Relaxed point defects in MoIr2 (Pnma)

Each is one defect in a periodic cell, named by the atoms that it adds and removes. Nearby atoms may have rearranged, and its site needn't be the most stable one. Unless it was free, the lattice is the bulk crystal's, which may come from another functional.

One interstitial H atom (HIr32Mo16), relaxed in r2SCAN with the lattice free:
49
Lattice="-9.5805 -0.0012 0.0033 -4.7874 -0.0023 -8.3414 4.7891 -8.7545 -0.0034" pbc="T T T"
Ir -8.013 -7.655 -8.314
Ir -3.205 -7.664 -8.295
Ir -7.997 -3.29 -8.294
Ir -3.208 -3.292 -8.297
Mo -0.839 -7.661 -7.019
Mo -5.582 -7.639 -7.02
Mo -10.404 -3.294 -7.017
Mo -5.625 -3.293 -7.018
Ir -8.837 -5.474 -6.912
Ir -4.041 -5.471 -6.915
Ir -8.828 -1.102 -6.914
Ir -4.078 -1.122 -6.915
H -11.988 -0.028 -6.897
Ir -6.439 -5.477 -5.587
Ir -1.65 -5.474 -5.59
Ir -11.214 -1.119 -5.561
Ir -6.445 -1.1 -5.586
Mo -3.225 -7.664 -5.482
Mo -8.031 -7.642 -5.455
Mo -8.016 -3.287 -5.484
Mo -3.229 -3.292 -5.48
Ir -5.602 -7.661 -4.204
Ir -0.817 -7.664 -4.209
Ir -5.605 -3.289 -4.208
Ir -0.813 -3.286 -4.21
Ir -8.805 -5.474 -4.119
Ir -4.012 -5.475 -4.122
Ir -8.803 -1.099 -4.118
Ir -4.016 -1.099 -4.116
Mo -6.39 -5.475 -2.846
Mo -1.604 -5.474 -2.849
Mo -6.39 -1.098 -2.847
Mo -1.603 -1.099 -2.845
Ir -3.178 -7.665 -2.741
Ir 1.612 -7.661 -2.743
Ir -7.968 -3.288 -2.741
Ir -3.178 -3.288 -2.742
Ir -5.574 -7.664 -1.418
Ir -0.777 -7.659 -1.426
Ir -5.572 -3.291 -1.422
Ir -0.784 -3.289 -1.421
Mo -3.998 -5.472 -1.316
Mo 0.793 -5.472 -1.318
Mo -8.798 -1.104 -1.323
Mo -3.995 -1.1 -1.315
Ir -6.399 -1.113 -0.072
Ir -6.409 -5.474 -0.039
Ir -1.618 -5.475 -0.042
Ir -1.619 -1.097 -0.04
